Relaxed crystal structures

Nb3WS8 (R3m), relaxed in r2SCAN+rVV10:
{"group": "R3m", "cell": {"a": 3.299, "c": 73.476}, "sites": [["Nb", "3a", 0, 0, 0], ["Nb", "3a", 0, 0, 0.2497], ["Nb", "3a", 0, 0, 0.4994], ["W", "3a", 0, 0, 0.7497], ["S", "3a", 0, 0, 0.0624], ["S", "3a", 0, 0, 0.1037], ["S", "3a", 0, 0, 0.312], ["S", "3a", 0, 0, 0.3548], ["S", "3a", 0, 0, 0.5617], ["S", "3a", 0, 0, 0.6044], ["S", "3a", 0, 0, 0.8113], ["S", "3a", 0, 0, 0.8541]]}

AgNb4S8 (R3m), relaxed in r2SCAN+rVV10:
{"group": "R3m", "cell": {"a": 3.355, "c": 76.315}, "sites": [["Ag", "3a", 0, 0, 0], ["Nb", "3a", 0, 0, 0.0449], ["Nb", "3a", 0, 0, 0.1231], ["Nb", "3a", 0, 0, 0.5369], ["Nb", "3a", 0, 0, 0.6147], ["S", "3a", 0, 0, 0.1831], ["S", "3a", 0, 0, 0.2239], ["S", "3a", 0, 0, 0.4361], ["S", "3a", 0, 0, 0.4768], ["S", "3a", 0, 0, 0.6908], ["S", "3a", 0, 0, 0.7314], ["S", "3a", 0, 0, 0.9283], ["S", "3a", 0, 0, 0.9685]]}
